Relaxed surfaces of Hf3BN2 (Immm)

Miller indices refer to the conventional cell with roughly a = 3.3 Å, b = 4.6 Å, c = 9.8 Å. A slab's termination, or an adsorbate's site, needn't be the most stable one. Unless it was free, the lattice is the bulk crystal's, which may come from another functional.

A (010) slab with Cl added as an adsorbate (8 B, 1 Cl, 24 Hf and 16 N atoms), relaxed in r2SCAN with the first 24 atoms held:
49
Lattice="6.548 0 0 0 9.8231 0 0 0 21.9056" pbc="T T F"
B 1.637 4.912 6.089
B 4.911 4.912 6.089
N 1.637 1.569 6.282
N 4.911 1.569 6.282
Hf 0 3.196 6.338
Hf 3.274 3.196 6.338
Hf 0 6.627 6.338
Hf 3.274 6.627 6.338
N 1.637 8.255 6.282
N 4.911 8.255 6.282
Hf 0 0 6.392
Hf 3.274 0 6.392
N 0 3.286 8.474
N 3.274 3.286 8.474
Hf 1.637 4.912 8.509
Hf 4.911 4.912 8.509
N 0 6.538 8.474
N 3.274 6.538 8.474
B 0 0 8.594
B 3.274 0 8.594
Hf 1.637 1.64 8.626
Hf 4.911 1.64 8.626
Hf 1.637 8.183 8.626
Hf 4.911 8.183 8.626
Hf 3.284 3.279 10.799
Hf 6.539 3.279 10.799
B 1.637 4.911 10.813
B 4.911 4.911 10.818
Hf 3.284 6.544 10.799
Hf 6.539 6.544 10.799
Hf 3.276 0 10.894
Hf 6.547 0 10.894
N 1.637 1.623 10.926
N 4.911 1.626 10.935
N 1.637 8.2 10.926
N 4.911 8.196 10.935
Hf 1.637 4.911 13.023
Hf 1.637 1.722 13.065
Hf 4.911 1.72 13.083
N 0.019 3.32 13.085
N 3.257 3.321 13.086
N 0.019 6.501 13.085
N 3.257 6.501 13.086
Hf 1.637 8.1 13.065
Hf 4.912 8.102 13.083
Hf 4.912 4.911 13.195
B 3.277 -0.001 13.314
B 6.546 -0.001 13.313
Cl 4.914 4.911 15.643

A (010) slab with Cl added as an adsorbate (8 B, 1 Cl, 24 Hf and 16 N atoms), relaxed in r2SCAN with the first 24 atoms held:
49
Lattice="6.548 0 0 0 9.8231 0 0 0 21.9056" pbc="T T F"
B 1.637 4.912 6.089
B 4.911 4.912 6.089
N 1.637 1.569 6.282
N 4.911 1.569 6.282
Hf 0 3.196 6.338
Hf 3.274 3.196 6.338
Hf 0 6.627 6.338
Hf 3.274 6.627 6.338
N 1.637 8.255 6.282
N 4.911 8.255 6.282
Hf 0 0 6.392
Hf 3.274 0 6.392
N 0 3.286 8.474
N 3.274 3.286 8.474
Hf 1.637 4.912 8.509
Hf 4.911 4.912 8.509
N 0 6.538 8.474
N 3.274 6.538 8.474
B 0 0 8.594
B 3.274 0 8.594
Hf 1.637 1.64 8.626
Hf 4.911 1.64 8.626
Hf 1.637 8.183 8.626
Hf 4.911 8.183 8.626
Hf 0.012 3.272 10.8
Hf 3.262 3.272 10.8
B 1.637 4.915 10.829
B 4.911 4.919 10.795
Hf 0.008 6.552 10.789
Hf 3.266 6.552 10.789
Hf 0.015 0.009 10.904
Hf 3.259 0.009 10.904
N 4.911 1.618 10.918
N 1.637 8.199 10.941
N 4.911 8.2 10.936
N 1.637 1.627 10.957
N 3.354 3.317 13.001
N 6.468 3.317 13.001
Hf 4.911 4.89 13.001
Hf 4.911 1.717 13.055
Hf 1.637 4.897 13.134
N 0.011 6.472 13.13
N 3.263 6.472 13.13
Hf 1.637 8.098 13.087
Hf 4.911 8.098 13.068
Hf 1.637 1.756 13.203
B 0.007 9.821 13.331
B 3.267 9.821 13.331
Cl 1.637 3.553 15.401

A (103) slab (4 B, 12 Hf and 8 N atoms), relaxed in r2SCAN:
24
Lattice="4.6037 0 0 -2.3019 6.9456 0 0 0 21.9675" pbc="T T F"
B 0 4.656 7.393
N 2.302 2.295 7.535
N 0 0.007 7.569
Hf 0 2.271 7.584
Hf 2.302 4.624 7.613
Hf 2.302 0.043 7.657
B 0 2.323 9.811
N 2.302 4.634 9.787
N 0 6.938 9.78
Hf 2.302 6.94 9.849
Hf 2.302 2.318 9.871
Hf 0 4.632 9.853
Hf 0 2.322 12.119
Hf 2.302 4.63 12.114
Hf 0 6.944 12.096
N 2.302 2.324 12.188
N 0 4.628 12.181
B 2.302 6.939 12.157
Hf 2.302 2.273 14.31
Hf 0 0.046 14.383
N 2.302 0.021 14.432
N 0 2.309 14.398
Hf 0 4.638 14.355
B 2.302 4.606 14.574

A (103) slab with H added as an adsorbate (8 B, 1 H, 24 Hf and 16 N atoms), relaxed in r2SCAN with the first 24 atoms held:
49
Lattice="2.3019 6.9456 0 -9.2075 0 0 0 0 21.9675" pbc="T T F"
B -4.604 4.656 6.143
B 0 4.656 6.143
N -4.604 0.007 6.319
N 0 0.007 6.319
N -6.906 2.295 6.285
Hf -4.604 2.271 6.334
N -2.302 2.295 6.285
Hf 0 2.271 6.334
Hf -6.906 0.043 6.407
Hf -2.302 0.043 6.407
Hf -6.906 4.624 6.363
Hf -2.302 4.624 6.363
N -6.906 4.634 8.537
N -2.302 4.634 8.537
N -4.604 6.938 8.53
N 0 6.938 8.53
Hf -6.906 2.318 8.621
B -4.604 2.323 8.561
Hf -2.302 2.318 8.621
B 0 2.323 8.561
Hf -4.604 4.632 8.603
Hf 0 4.632 8.603
Hf -6.906 6.94 8.599
Hf -2.302 6.94 8.599
Hf -2.302 0.002 10.845
Hf -4.604 6.944 10.84
N -6.906 2.328 10.941
Hf -4.601 2.323 10.865
N -2.304 2.328 10.933
Hf -0.006 2.322 10.866
Hf -6.901 4.625 10.859
N -4.602 4.63 10.93
Hf -2.299 4.634 10.852
N 0.006 4.626 10.934
B -6.908 6.933 10.92
B -2.302 6.943 10.907
Hf -4.594 0.047 13.128
Hf -0.012 0.079 13.135
Hf -6.897 2.257 13.051
N -4.6 2.311 13.137
Hf -2.309 2.291 13.056
Hf -0.032 4.644 13.087
Hf -4.583 4.655 13.082
N -2.308 0.036 13.174
N -6.909 0.063 13.169
N -0.003 2.32 13.154
B -2.315 4.62 13.342
B -6.91 4.634 13.422
H -6.36 3.945 14.326

A (103) slab with H added as an adsorbate (8 B, 1 H, 24 Hf and 16 N atoms), relaxed in r2SCAN with the first 24 atoms held:
49
Lattice="2.3019 6.9456 0 -9.2075 0 0 0 0 21.9675" pbc="T T F"
B -4.604 4.656 6.143
B 0 4.656 6.143
N -4.604 0.007 6.319
N 0 0.007 6.319
N -6.906 2.295 6.285
Hf -4.604 2.271 6.334
N -2.302 2.295 6.285
Hf 0 2.271 6.334
Hf -6.906 0.043 6.407
Hf -2.302 0.043 6.407
Hf -6.906 4.624 6.363
Hf -2.302 4.624 6.363
N -6.906 4.634 8.537
N -2.302 4.634 8.537
N -4.604 6.938 8.53
N 0 6.938 8.53
Hf -6.906 2.318 8.621
B -4.604 2.323 8.561
Hf -2.302 2.318 8.621
B 0 2.323 8.561
Hf -4.604 4.632 8.603
Hf 0 4.632 8.603
Hf -6.906 6.94 8.599
Hf -2.302 6.94 8.599
Hf -6.902 0 10.842
Hf -0.002 6.942 10.845
N -6.902 2.331 10.942
Hf -4.602 2.318 10.866
N -2.301 2.319 10.93
Hf -0.002 2.322 10.863
Hf -6.907 4.636 10.859
N -4.608 4.626 10.932
Hf -2.303 4.627 10.855
N 0.004 4.621 10.931
B -6.904 6.937 10.914
B -2.299 6.936 10.908
Hf -4.591 0.03 13.13
Hf -0.006 0.06 13.128
Hf -6.89 2.236 13.056
N -4.596 2.304 13.136
Hf -2.309 2.276 13.051
N 0.011 2.278 13.135
Hf -4.569 4.643 13.089
Hf -0.016 4.623 13.085
N -6.897 0.02 13.188
N -2.304 0.028 13.164
B -2.286 4.599 13.341
B -6.898 4.58 13.428
H 1.715 5.237 14.328

A (103) slab with H added as an adsorbate (8 B, 1 H, 24 Hf and 16 N atoms), relaxed in r2SCAN with the first 24 atoms held:
49
Lattice="2.3019 6.9456 0 -9.2075 0 0 0 0 21.9675" pbc="T T F"
B -4.604 4.656 6.143
B 0 4.656 6.143
N -4.604 0.007 6.319
N 0 0.007 6.319
N -6.906 2.295 6.285
Hf -4.604 2.271 6.334
N -2.302 2.295 6.285
Hf 0 2.271 6.334
Hf -6.906 0.043 6.407
Hf -2.302 0.043 6.407
Hf -6.906 4.624 6.363
Hf -2.302 4.624 6.363
N -6.906 4.634 8.537
N -2.302 4.634 8.537
N -4.604 6.938 8.53
N 0 6.938 8.53
Hf -6.906 2.318 8.621
B -4.604 2.323 8.561
Hf -2.302 2.318 8.621
B 0 2.323 8.561
Hf -4.604 4.632 8.603
Hf 0 4.632 8.603
Hf -6.906 6.94 8.599
Hf -2.302 6.94 8.599
Hf -6.907 0.029 10.874
Hf -2.3 0.004 10.85
N -6.906 2.31 10.901
Hf -4.64 2.32 10.883
N -2.302 2.323 10.933
Hf 0.035 2.318 10.882
Hf -6.906 4.603 10.888
N -4.607 4.626 10.926
Hf -2.303 4.628 10.865
N 0.002 4.626 10.931
B -2.3 6.939 10.912
B 2.3 6.938 10.908
Hf -0.002 0.049 13.145
Hf -4.601 0.051 13.146
Hf -2.304 2.275 13.056
Hf -4.602 4.645 13.107
Hf -0.002 4.634 13.114
N -4.605 6.936 13.123
N -2.303 0.025 13.182
N -4.592 2.314 13.153
N -0.012 2.321 13.154
Hf -6.903 2.261 13.328
B -6.906 4.63 13.297
B -2.301 4.609 13.304
H -6.899 1.948 15.182

A (103) slab with Cl added as an adsorbate (8 B, 1 Cl, 24 Hf and 16 N atoms), relaxed in r2SCAN with the first 24 atoms held:
49
Lattice="2.3019 6.9456 0 -9.2075 0 0 0 0 21.9675" pbc="T T F"
B -4.604 4.656 6.143
B 0 4.656 6.143
N -4.604 0.007 6.319
N 0 0.007 6.319
N -6.906 2.295 6.285
Hf -4.604 2.271 6.334
N -2.302 2.295 6.285
Hf 0 2.271 6.334
Hf -6.906 0.043 6.407
Hf -2.302 0.043 6.407
Hf -6.906 4.624 6.363
Hf -2.302 4.624 6.363
N -6.906 4.634 8.537
N -2.302 4.634 8.537
N -4.604 6.938 8.53
N 0 6.938 8.53
Hf -6.906 2.318 8.621
B -4.604 2.323 8.561
Hf -2.302 2.318 8.621
B 0 2.323 8.561
Hf -4.604 4.632 8.603
Hf 0 4.632 8.603
Hf -6.906 6.94 8.599
Hf -2.302 6.94 8.599
Hf -2.3 0.004 10.85
Hf -6.907 0.022 10.876
N -6.906 2.309 10.933
Hf -4.635 2.318 10.884
N -2.301 2.321 10.932
Hf 0.031 2.317 10.882
Hf -6.908 4.604 10.886
N -4.607 4.625 10.923
Hf -2.302 4.629 10.864
N 0.002 4.627 10.929
B -2.3 6.937 10.912
B 2.299 6.937 10.907
Hf -4.605 0.05 13.148
Hf 0 0.046 13.144
N -4.59 2.318 13.139
Hf -2.302 2.275 13.059
N -0.012 2.324 13.144
Hf -4.602 4.64 13.105
Hf -0.002 4.638 13.112
N -4.605 6.926 13.1
N -2.303 0.022 13.18
Hf -6.907 2.269 13.327
B -6.906 4.628 13.286
B -2.301 4.607 13.298
Cl -6.89 1.843 15.718

A (103) slab with Cl added as an adsorbate (8 B, 1 Cl, 24 Hf and 16 N atoms), relaxed in r2SCAN with the first 24 atoms held:
49
Lattice="2.3019 6.9456 0 -9.2075 0 0 0 0 21.9675" pbc="T T F"
B -4.604 4.656 6.143
B 0 4.656 6.143
N -4.604 0.007 6.319
N 0 0.007 6.319
N -6.906 2.295 6.285
Hf -4.604 2.271 6.334
N -2.302 2.295 6.285
Hf 0 2.271 6.334
Hf -6.906 0.043 6.407
Hf -2.302 0.043 6.407
Hf -6.906 4.624 6.363
Hf -2.302 4.624 6.363
N -6.906 4.634 8.537
N -2.302 4.634 8.537
N -4.604 6.938 8.53
N 0 6.938 8.53
Hf -6.906 2.318 8.621
B -4.604 2.323 8.561
Hf -2.302 2.318 8.621
B 0 2.323 8.561
Hf -4.604 4.632 8.603
Hf 0 4.632 8.603
Hf -6.906 6.94 8.599
Hf -2.302 6.94 8.599
Hf -6.91 0.003 10.856
Hf -2.304 0.012 10.878
N -6.898 2.322 10.929
Hf -4.582 2.321 10.878
Hf -0.013 2.311 10.881
Hf -6.897 4.64 10.861
N -4.603 4.627 10.935
Hf -2.312 4.606 10.874
N -0.002 4.633 10.909
B -6.906 6.939 10.93
B -2.313 6.934 10.9
N -2.301 2.312 10.964
Hf -6.903 2.285 13.05
Hf -4.605 0.039 13.129
N 0.066 2.374 13.059
Hf -4.604 4.641 13.122
Hf 0.004 4.632 13.089
N -0.053 6.904 13.05
N -6.92 0.029 13.194
Hf -0.025 0.074 13.242
N -4.584 2.31 13.171
Hf -2.285 2.264 13.232
B -6.901 4.625 13.309
B -2.304 4.604 13.309
Cl -1.312 1.302 15.46
